Relaxed structures from a DFT study of the gas-phase oxidative addition Co(CO)3 + CH3CH2I → Co(C2H5)I(CO)3

They can include metastable forms and fragments. Learned potentials proposed many of the starting structures.

A free molecule (3 C, 1 Co and 3 O atoms, doublet), relaxed in ωB97X-D3(BJ):
7
pbc="F F F"
Co -0.001 0.001 0
C 0.641 1.219 -1.209
O 1.041 1.975 -1.964
C 1.037 -0.513 1.419
O 1.685 -0.832 2.304
C -1.679 -0.705 -0.21
O -2.724 -1.145 -0.339

A free molecule (5 C, 1 Co, 5 H, 1 I and 3 O atoms, doublet), relaxed in ωB97X-D3(BJ):
15
pbc="F F F"
Co 0.29 -0.941 0.097
C -0.451 0.915 0.257
H -1.54 0.865 0.415
H -0.033 1.403 1.151
C -0.123 1.716 -1.002
H -0.551 1.257 -1.908
H 0.964 1.801 -1.168
H -0.522 2.744 -0.94
C 1.919 -0.258 0.655
O 2.911 0.16 1.004
C -1.215 -1.377 -0.891
O -2.139 -1.643 -1.487
C -0.313 -1.613 1.801
O -0.659 -2.018 2.798
I 1.463 -3.01 -0.782

The reactants' complex (5 C, 1 Co, 5 H, 1 I and 3 O atoms, doublet), relaxed in ωB97X-D3(BJ):
15
pbc="F F F"
Co -0.124 0.168 -1.668
C -0.092 0.793 -3.37
O -0.082 1.099 -4.471
C 1.283 -1.024 -1.695
O 2.169 -1.741 -1.679
C -1.485 -0.934 -1.207
O -2.331 -1.667 -0.966
C 0.371 -0.32 2.131
H 1.458 -0.216 2.265
H 0.19 -1.014 1.296
H -0.049 -0.768 3.047
C -0.287 1.02 1.87
H -0.078 1.76 2.654
H -1.372 0.938 1.732
I 0.428 1.906 0.063
